Relaxed structures: amorphous B46C46H8 at 2.649 g/cm³

A learned potential made each cell by melting and quenching, and DFT then relaxed it at 0 K.

A cell of the glass, at a fixed density (B48C48H8), relaxed in r2SCAN+rVV10:
104
Lattice="8.8439 0 0 0 8.8439 0 0 0 8.8439" pbc="T T T"
H 6.671 0.696 0.181
C 4.834 5.655 0.174
C 2.378 7.863 0.232
B 6.573 3.002 0.356
B 5.215 7.189 0.367
C 7.587 5.438 0.553
C 0.968 8.493 0.591
H 0.194 7.721 0.661
H 2.997 3.771 0.798
B 7.216 6.856 0.941
B 0.216 5.151 0.974
C 3.431 1.683 1.303
B 0.433 3.377 1.334
B 7.862 2.49 1.374
H 3.807 2.681 1.539
C 5.019 4.88 1.491
C 4.612 8.023 1.506
B 5.549 3.338 1.649
B 7.535 4.236 1.642
C 3.145 7.615 1.596
B 2.028 1.606 1.919
C 1.187 0.296 1.972
B 4.357 0.636 1.966
H 0.914 6.937 1.999
C 0.835 5.888 2.237
B 3.275 6.188 2.259
B 5.49 7.08 2.383
C 7.044 7.243 2.415
C 1.328 2.875 2.548
C 2.133 5.287 2.453
C 4.72 5.672 2.726
B 2.359 8.405 2.717
C 7.936 1.908 2.874
C 2.242 3.979 2.891
B 0.072 0.533 3.035
C 5.53 2.444 3.032
B 7.4 8.596 3.12
B 7.191 4.747 3.238
C 4.88 1.196 3.286
C 0.365 2.161 3.548
B 0.035 5.722 3.573
C 7.381 6.277 3.584
B 6.849 2.296 3.934
C 3.156 3.787 3.957
B 4.419 4.788 4.068
B 4.332 2.86 4.201
H 4.419 7.143 4.204
C 2.721 8.36 4.196
B 1.414 7.539 4.511
C 0.275 8.6 4.535
C 6.674 8.645 4.486
B 5.092 0.293 4.616
C 7.07 3.926 4.552
C 0.487 4.824 4.786
C 4.018 7.97 4.794
B 6.72 6.921 4.924
B 5.574 3.899 4.995
B 2.054 4.469 4.961
B 0.497 1.554 5.054
C 6.815 1.29 5.201
B 1.716 0.144 5.306
C 8.131 4.259 5.423
B 1.378 6.089 5.418
B 7.901 8.219 5.429
C 4.722 2.554 5.754
C 5.467 1.241 5.865
C 1.962 1.551 5.947
B 4.799 5.107 5.924
B 3.083 5.373 5.929
C 8.03 1.437 6.08
H 2.454 4.202 6.217
B 5.493 6.634 6.182
C 4.129 7.505 6.271
B 3.264 2.394 6.36
B 1.566 7.519 6.412
C 7.901 7.077 6.504
B 5.361 3.696 6.681
C 2.866 6.701 6.774
B 8.075 4.17 6.942
C 0.37 6.632 6.889
B 7.822 2.545 7.147
B 1.733 0.39 7.17
C 5.423 0.738 7.321
B 1.491 2.274 7.272
C 6.706 6.637 7.317
B 4.201 8.636 7.321
B 8.03 0.43 7.384
B 5.5 5.433 7.505
C 0.316 3.184 7.691
C 6.58 3.518 7.661
C 2.88 2.735 7.829
H 5.176 1.618 7.927
B 7.192 5.108 7.967
C 2.963 0.08 8.148
C 6.652 0.15 8.076
B 0.963 5.889 8.141
C 0.486 0.614 8.312
C 2.413 6.549 8.287
C 6.514 7.551 8.505
C 2.68 3.993 8.623
B 3.352 5.383 8.625
B 3.157 1.499 8.678
B 1.096 4.192 8.712
B 8.776 2.059 8.827

A cell of the glass, at a fixed density (B49C49H9), relaxed in r2SCAN+rVV10:
107
Lattice="8.9071 0 0 0 8.9071 0 0 0 8.9071" pbc="T T T"
C 0.098 7.327 0.039
C 8.005 0.951 0.07
B 2.862 0.295 0.408
B 4.391 8.188 0.413
B 5.433 0.948 0.524
H 8.509 4.471 0.721
B 8.22 8.499 0.812
H 5.533 3.16 0.912
B 0.91 6.325 0.962
C 0.987 2.482 1.111
B 3.049 5.286 1.097
C 4.888 2.361 1.246
C 5.719 5.584 1.183
B 2.334 1.684 1.251
C 0.347 4.954 1.344
C 6.986 6.128 1.251
C 3.508 2.746 1.459
B 1.454 3.868 1.529
H 7.08 3.888 1.458
C 2.286 6.548 1.514
B 3.095 7.856 1.54
B 5.724 8.561 1.603
H 7.533 2.25 1.67
H 0.527 8.513 1.68
C 2.959 4.018 1.956
C 4.558 7.618 1.967
C 7.24 8.23 2.049
B 2.306 0.31 2.228
B 5.135 1.122 2.334
C 7.245 3.173 2.253
B 0.015 2.372 2.4
B 5.1 6.259 2.463
C 7.289 6.753 2.568
B 3.367 1.513 2.739
C 8.901 4.946 2.743
C 0.869 8.805 2.709
B 3.842 8.751 2.944
B 6.031 2.702 3.145
B 1.963 6.492 3.075
C 7.459 0.332 3.167
C 8.835 0.986 3.157
C 8.329 3.689 3.218
B 3.735 4.49 3.271
C 6.171 1.229 3.541
B 8.697 6.257 3.593
C 6.158 6.419 3.59
C 0.896 7.527 3.582
C 4.868 3.482 3.822
C 3.007 5.694 3.875
B 3.586 2.584 3.987
H 4.227 7.294 4.379
C 4.06 8.402 4.474
B 6.961 0.232 4.611
B 0.14 1.548 4.575
B 6.572 5.298 4.648
B 5.879 7.594 4.627
B 7.719 3.896 4.681
B 5.308 0.374 4.928
C 2.61 2.884 5.043
B 5.911 3.737 5.018
C 8.104 5.583 5.021
B 1.239 7.859 5.032
C 2.992 5.897 5.232
C 1.373 2.047 5.322
C 7.903 1.126 5.558
B 2.868 8.293 5.58
B 1.556 0.528 5.723
B 1.468 3.613 5.767
B 0.099 4.577 5.773
C 2.074 6.839 5.858
B 7.384 2.618 6.036
C 6.138 7.157 6.039
B 5.402 4.97 6.114
C 3.825 5.245 6.235
C 8.886 0.188 6.337
B 3.213 3.678 6.348
B 7.128 6.095 6.256
H 8.497 8.098 6.546
C 5.295 0.465 6.565
B 5.69 3.308 6.798
C 2.741 0.252 6.885
H 6.153 1.025 6.874
B 4.008 1.171 6.959
C 5.582 7.94 7.081
B 0.934 2.509 7.161
C 4.273 2.665 7.258
C 1.942 6.389 7.336
B 0.945 0.801 7.428
C 1.942 3.685 7.42
C 8.654 4.638 7.431
B 1.182 5.015 7.445
C 8.408 3.194 7.506
C 3.496 6.049 7.553
C 7.478 5.484 7.663
B 6.942 2.789 7.827
B 6.157 4.665 7.776
B 4.411 7.309 7.913
H 6.359 8.047 7.865
B 3.303 3.627 8.106
C 1.297 7.479 8.133
C 1.964 8.747 8.116
C 6.766 1.481 8.724
B 0.242 1.978 8.701
C 3.759 5.028 8.681
B 7.791 6.367 8.847
B 3.773 1.986 8.904
C 5.212 5.091 8.89

A cell of the glass, at a fixed density (B48C48H8), relaxed in r2SCAN+rVV10:
104
Lattice="8.8439 0 0 0 8.8439 0 0 0 8.8439" pbc="T T T"
C 0.578 7.161 0.188
B 5.352 7.185 0.27
B 0.537 1.949 0.353
C 5.106 4.327 0.469
C 2.271 0.417 0.638
C 8.201 2.934 0.633
C 3.735 4.96 0.569
C 7.403 5.119 0.595
H 5.056 3.256 0.65
B 8.258 8.494 0.697
C 1.225 4.548 1.048
C 6.525 6.35 0.979
C 3.563 0.063 1.097
C 3.964 7.456 1.128
C 6.205 1.447 1.235
C 8.588 4.317 1.237
C 1.529 1.366 1.417
C 6.14 4.96 1.389
C 7.214 2.393 1.537
H 1.504 5.446 1.601
H 1.657 3.775 1.683
B 0.353 7.498 1.679
B 7.279 7.467 1.727
B 7.278 0.371 1.929
B 0.367 0.391 1.993
C 3.621 5.3 1.971
C 3.821 0.904 2.336
C 3.481 6.631 2.252
B 5.163 1.587 2.389
H 3.52 3.311 2.41
B 2.466 1.692 2.63
B 8.216 4.174 2.788
B 6.497 4.56 2.787
C 7.169 2.921 2.908
C 3.587 4.249 2.981
B 8.154 6.952 3.086
H 4.798 7.915 3.199
B 0.758 8.188 3.344
B 6.931 8.23 3.346
C 5.765 2.544 3.433
B 2.495 6.826 3.406
B 8.367 0.693 3.489
C 7.711 5.501 3.576
B 3.18 0.44 3.736
B 5.04 4.011 3.704
C 2.261 4.377 3.668
B 8.613 2.496 3.798
C 1.668 5.582 3.843
B 1.475 3.059 3.946
C 5.501 7.988 4.021
C 2.175 8.166 4.097
B 2.646 1.919 4.332
B 0.256 5.248 4.338
B 6.138 5.339 4.29
B 8.263 8.081 4.392
C 5.425 6.672 4.757
C 3.928 1.332 4.947
B 5.337 2.063 4.858
B 5.081 0.239 5.094
B 8.172 1.619 5.236
B 7.494 5.248 5.336
B 0.26 3.073 5.444
B 5.624 4.086 5.364
B 2.115 7.529 5.503
H 0.483 0.74 5.578
B 1.925 2.778 5.634
C 0.009 4.586 5.725
B 4.333 6.252 5.741
C 8.391 7.443 5.808
C 4.194 4.693 5.863
B 6.649 1.3 5.956
B 3.008 1.662 6.198
C 5.782 2.729 6.217
B 2.845 4.168 6.289
C 7.384 6.552 6.301
C 5.967 6.944 6.301
C 0.858 7.066 6.344
B 0.688 1.693 6.36
C 3.336 7.246 6.401
B 5.767 8.487 6.527
C 0.705 5.513 6.769
B 4.997 3.845 6.918
B 4.102 8.538 6.928
B 8.039 5.407 7.126
C 2.071 5.13 7.293
C 3.113 0.835 7.45
H 8.444 3.069 7.409
B 6.869 0.489 7.556
B 6.497 2.196 7.587
C 2.707 6.592 7.627
B 5.319 6.172 7.663
C 0.633 1.089 7.817
C 1.478 7.519 7.872
C 5.679 4.695 7.963
C 1.853 0.184 8.076
C 7.614 3.154 8.094
C 7.172 4.571 8.07
C 8.246 0.353 8.155
B 5.514 8.536 8.185
B 4.192 0.802 8.586
C 5.715 1.272 8.67
B 3.814 6.409 8.723
B 2.293 4.652 8.77
H 8.78 6.341 8.761

A cell of the glass, at a fixed density (B49C49H9), relaxed in r2SCAN+rVV10:
107
Lattice="8.9071 0 0 0 8.9071 0 0 0 8.9071" pbc="T T T"
C 8.362 0.696 0.234
C 8.89 7.119 0.283
B 2.937 2.173 0.403
C 1.915 0.974 0.537
B 5.275 3.071 0.518
B 2.854 5.031 0.654
B 8.429 5.72 0.717
C 2.344 8.394 0.747
B 5.405 1.148 0.856
B 8.477 3.229 0.851
B 6.548 5.458 0.918
C 2.103 3.49 1.049
B 6.847 2.644 1.301
B 1.031 7.661 1.346
C 4.193 2.057 1.356
H 3.179 8.377 1.458
H 2.752 5.764 1.642
C 8.821 0.552 1.712
C 0.84 2.848 1.702
B 5.995 4.095 1.67
C 1.175 1.344 1.83
H 6.375 8.14 1.839
B 4.445 3.453 1.966
H 4.533 6.872 2.025
C 6.411 1.369 2.127
B 2.984 4.392 2.212
B 7.744 5.222 2.239
B 4.846 1.195 2.531
B 8.595 8.097 2.485
C 7.046 7.867 2.645
B 7.524 3.618 2.694
B 7.54 0.626 2.842
C 5.016 6.283 2.802
B 4.779 4.697 2.911
B 6.558 6.406 2.882
H 5.95 1.996 2.963
C 0.711 7.045 3.019
B 0.36 3.257 3.18
C 0.06 5.723 3.224
B 1.713 1.126 3.294
C 2.359 4.714 3.589
C 4.388 0.45 3.716
C 0.881 4.619 3.739
C 1.888 7.194 3.848
C 7.523 5.485 3.866
C 3.066 0.782 4.085
B 7.783 2.66 4.079
B 6.28 7.743 4.064
B 4.32 6 4.157
C 2.707 6.08 4.245
C 0.926 2.166 4.269
C 7.614 1.128 4.36
B 1.877 8.586 4.448
B 2.498 2.254 4.508
B 4.575 4.097 4.533
C 3.043 3.704 4.599
C 5.273 8.642 4.729
B 0.208 0.831 4.751
B 7.21 4.104 4.813
C 6.731 6.475 4.856
B 6.323 0.873 5.207
B 0.856 4.625 5.336
C 5.431 5.754 5.368
C 5.772 4.195 5.519
B 2.73 0.774 5.628
B 1.233 1.76 5.818
B 1.878 5.874 5.807
B 1.163 0.082 5.911
C 2.353 4.137 5.896
C 8.427 4.137 5.987
C 7.658 6.748 6.03
H 7.866 7.813 6.094
C 4.819 8.058 6.107
H 3.146 4.745 6.342
B 0.01 5.789 6.282
H 3.686 6.354 6.274
C 5.887 1.509 6.537
C 4.721 6.569 6.452
B 8.399 2.831 6.848
B 3.659 8.865 6.801
B 5.765 3.47 6.945
B 4.254 1.528 6.996
B 2.189 3.137 7.158
B 5.298 0.166 7.259
C 0.848 2.253 7.322
C 6.928 2.401 7.301
C 1.984 6.423 7.32
C 8.201 4.874 7.42
B 7.166 5.984 7.372
C 1.117 8.676 7.423
H 7.824 8.261 7.691
C 3.531 2.611 7.829
B 0.854 7.26 7.918
B 2.515 7.959 7.887
C 4.726 6.323 8.031
C 4.626 3.676 8.089
C 2.446 5.257 8.065
C 0.842 0.979 8.293
C 3.922 5.055 8.353
B 4.099 7.822 8.478
C 6.174 6.309 8.59
B 7.398 1.894 8.69
B 1.449 4.34 8.758
C 8.771 4.434 8.765
C 7.877 8.236 8.789
B 6.455 7.811 8.902
C 5.285 8.765 8.89

A cell of the glass, at a fixed density (B48C48H8), relaxed in r2SCAN+rVV10:
104
Lattice="8.8439 0 0 0 8.8439 0 0 0 8.8439" pbc="T T T"
B 7.426 0.97 0.084
C 4.665 6.912 0.111
C 5.955 0.309 0.169
B 3.464 4.267 0.207
B 1.023 6.343 0.18
B 7.332 6.854 0.19
B 8.732 3.284 0.304
B 2.917 0.216 0.424
B 1.318 2.205 0.367
C 5.974 7.658 0.378
C 1.348 0.65 0.515
C 7.361 2.519 0.496
B 5.146 4.228 0.629
B 0.003 8.693 0.595
B 3.99 2.597 0.676
B 4.237 5.676 1.048
B 2.569 3.403 1.448
C 2.822 5.075 1.51
C 5.406 0.723 1.618
C 0.972 3.096 1.628
C 1.547 5.816 1.607
C 5.058 2.177 1.747
C 6.723 7.376 1.686
B 6.489 3.019 1.758
B 0.451 4.632 1.825
B 3.919 0.487 1.887
B 7.861 8.51 1.869
C 5.297 4.974 2.024
B 0.574 0.368 2.065
B 6.124 6.194 2.464
H 3.819 7.078 2.665
B 6.382 8.827 2.675
C 2.853 0.129 2.8
B 7.887 1.01 2.775
B 0.637 2.035 2.77
C 3.074 4.091 2.758
C 8.26 4.745 2.91
C 1.754 6.542 3.01
C 1.609 0.749 3.174
B 5.288 2.892 3.224
C 4.523 4.292 3.154
C 2.962 7.522 3.19
B 7.251 3.474 3.296
H 0.85 7.086 3.253
C 8.171 2.151 3.689
C 2.066 3.948 3.932
B 7.264 5.422 3.876
C 5.922 6.604 3.922
B 0.569 4.552 4.005
C 5.997 8.152 4.071
H 8.358 7.703 4.21
B 2.204 5.491 4.261
H 3.805 2.079 4.379
C 4.915 1.942 4.472
B 4.53 5.191 4.501
B 1.026 0.506 4.572
B 4.986 0.351 4.738
B 3.42 7.437 4.723
B 2.005 2.71 4.77
B 6.844 4.182 5.015
C 0.082 8.21 4.986
B 7.816 2.233 5.164
B 6.132 5.88 5.274
C 3.287 5.996 5.277
B 8.698 4.867 5.486
C 5.36 4.406 5.633
B 6.362 8.44 5.644
C 3.781 8.643 5.585
C 1.594 1.548 5.654
B 5.287 2.747 5.771
C 7.998 3.557 5.915
B 7.946 0.011 5.984
B 0.734 7.303 6.048
B 2.475 0.306 6.123
B 6.989 1.264 6.348
H 1.508 4.104 6.253
C 6.185 6.931 6.497
C 0.081 6.006 6.553
B 4.934 8.695 6.597
C 3.416 5.864 6.845
B 0.655 1.834 6.93
C 1.782 8.01 6.938
H 7.709 3.554 6.961
H 3.599 3.679 6.976
B 5.255 4.985 7.02
C 5.806 2.045 7.094
C 8.345 0.818 7.341
C 1.625 4.179 7.342
B 7.541 6.47 7.251
B 4.82 6.679 7.395
C 3.079 4.478 7.529
H 3.128 1.745 7.616
C 2.709 7.084 7.628
C 0.729 5.304 7.769
C 5.071 0.855 7.85
C 1.081 2.887 7.898
B 0.628 8.582 7.873
B 6.421 2.995 8.151
C 6.045 4.509 8.243
C 3.766 1.41 8.443
C 7.263 5.36 8.402
C 8.512 4.727 8.589
C 8.772 7.38 8.695
C 3.386 7.657 8.702

A cell of the glass, at a fixed density (B49C49H9), relaxed in r2SCAN+rVV10:
107
Lattice="8.9071 0 0 0 8.9071 0 0 0 8.9071" pbc="T T T"
B 3.621 2.236 0.077
B 1.459 0.332 0.3
B 4.451 7.619 0.767
B 7.781 2.624 0.879
C 6.979 3.919 0.928
C 5.773 6.665 0.853
C 5.425 3.778 1.011
B 8.705 0.23 1.053
B 0.485 6.82 1.097
C 8.12 7.687 1.103
C 3.157 6.704 1.167
C 2.568 4.437 1.277
B 1.168 5.213 1.447
B 5.136 5.286 1.534
C 3.621 5.424 1.473
C 3.52 2.137 1.738
C 1.821 6.831 1.846
C 1.461 0.482 1.875
C 7.991 1.396 1.853
C 6.821 7.338 1.855
B 4.937 2.696 2.006
B 2.928 0.822 2.226
C 2.625 3.345 2.35
B 7.549 4.446 2.295
B 4.575 8.406 2.255
B 6.601 1.095 2.36
B 0.586 1.709 2.38
C 0.294 4.37 2.574
C 6.078 8.555 2.567
C 1.147 3.094 2.661
B 1.856 8.149 2.793
B 7.238 6.213 2.929
C 5.912 2.329 3.077
B 4.321 5.145 3.166
B 6.056 5.052 3.173
C 3.418 8.579 3.287
C 6.622 3.552 3.453
B 8.345 1.073 3.558
C 3.348 3.952 3.632
B 0.028 5.559 3.697
H 3.89 6.266 3.682
B 1.273 6.81 3.77
B 8.248 7.014 4.04
B 0.89 2.063 4.105
H 2.549 4.507 4.164
B 6.381 8.501 4.173
C 8.198 8.566 4.222
B 5.709 1.415 4.319
B 4.036 7.458 4.385
B 0.995 8.369 4.428
B 3.222 0.78 4.465
B 6.366 6.229 4.544
C 7.212 3.531 4.742
C 1.711 0.828 4.836
B 4.049 3.193 4.849
B 7.329 0.744 5.007
B 8.606 4.29 4.96
C 5.5 7.473 4.964
C 4.413 1.634 5.132
B 8.051 2.285 5.119
C 0.59 3.088 5.256
C 1.676 7.058 5.294
B 8.409 5.916 5.508
C 3.086 7.356 5.66
B 6.255 4.224 5.834
C 4.672 4.091 5.951
C 6.91 5.731 6.02
H 3.119 8.429 5.975
H 2.539 2.945 6.101
C 1.438 1.095 6.324
C 1.506 2.619 6.334
C 0.698 6.605 6.319
C 7.672 1.342 6.438
C 5.316 7.477 6.514
C 4.777 1.485 6.6
B 3.777 5.173 6.637
H 7.709 7.697 6.633
C 3.908 6.735 6.861
B 0.054 0.524 7.039
C 6.258 6.516 7.088
C 8.673 7.837 7.071
B 6.256 1.385 7.195
B 5.203 8.897 7.21
B 2.417 0.422 7.309
B 7.801 2.656 7.339
H 1.284 3.066 7.277
B 5.287 3.378 7.292
C 6.876 3.86 7.295
C 2.549 4.812 7.471
B 1.23 5.512 7.512
C 3.837 0.962 7.647
B 0.932 7.195 7.878
C 2.078 8.139 8.249
B 3.341 7.27 8.376
C 6.092 0.561 8.48
C 0.335 1.041 8.517
B 6.983 4.729 8.531
C 6.538 6.236 8.463
C 8.687 2.411 8.581
H 2.45 2.656 8.612
B 8.095 6.88 8.603
C 4.599 3.442 8.676
B 3.059 3.968 8.688
B 4.658 0.209 8.843
H 0.473 3.247 8.758
C 0.425 5.803 8.774
H 6.928 8.889 8.823
